Relaxed surfaces of Mo3Se4 (R-3)

Miller indices refer to the conventional cell with roughly a = 9.7 Å, c = 11.3 Å. A slab's termination, or an adsorbate's site, needn't be the most stable one. Unless it was free, the lattice is the bulk crystal's, which may come from another functional.

A (10-11) slab with CO added as an adsorbate (CMo12OSe16), relaxed in RPBE with the first 18 atoms held:
30
Lattice="6.9156 0 0 -0.2311 6.9118 0 0 0 26.651" pbc="T T F"
Se 4.692 2.438 6.043
Se 1.269 1.325 6.667
Mo 2.533 3.502 6.883
Se 3.799 5.739 7.031
Se 0.42 4.702 7.757
Mo 3.448 1.307 8.047
Mo 4.84 3.652 8.308
Mo 1.223 2.494 8.957
Mo 2.585 4.868 9.205
Se 5.632 1.47 9.438
Se 2.277 0.442 10.214
Mo 3.531 2.692 10.467
Se 4.788 4.927 10.519
Se 1.276 3.788 11.181
Se 4.484 2.167 12.97
Se 0.972 1.029 13.632
Mo 2.229 3.264 13.684
Se 3.483 5.513 13.937
Se 0.131 4.497 14.669
Mo 3.161 1.086 14.953
Mo 4.531 3.476 15.191
Mo 0.909 2.324 15.838
Mo 2.297 4.659 16.095
Se 5.336 1.272 16.371
Se 1.951 0.22 17.094
Mo 3.236 2.453 17.357
Se 4.501 4.667 17.447
Se 1.023 3.54 18.084
C 3.736 2.094 19.345
O 4 1.902 20.45
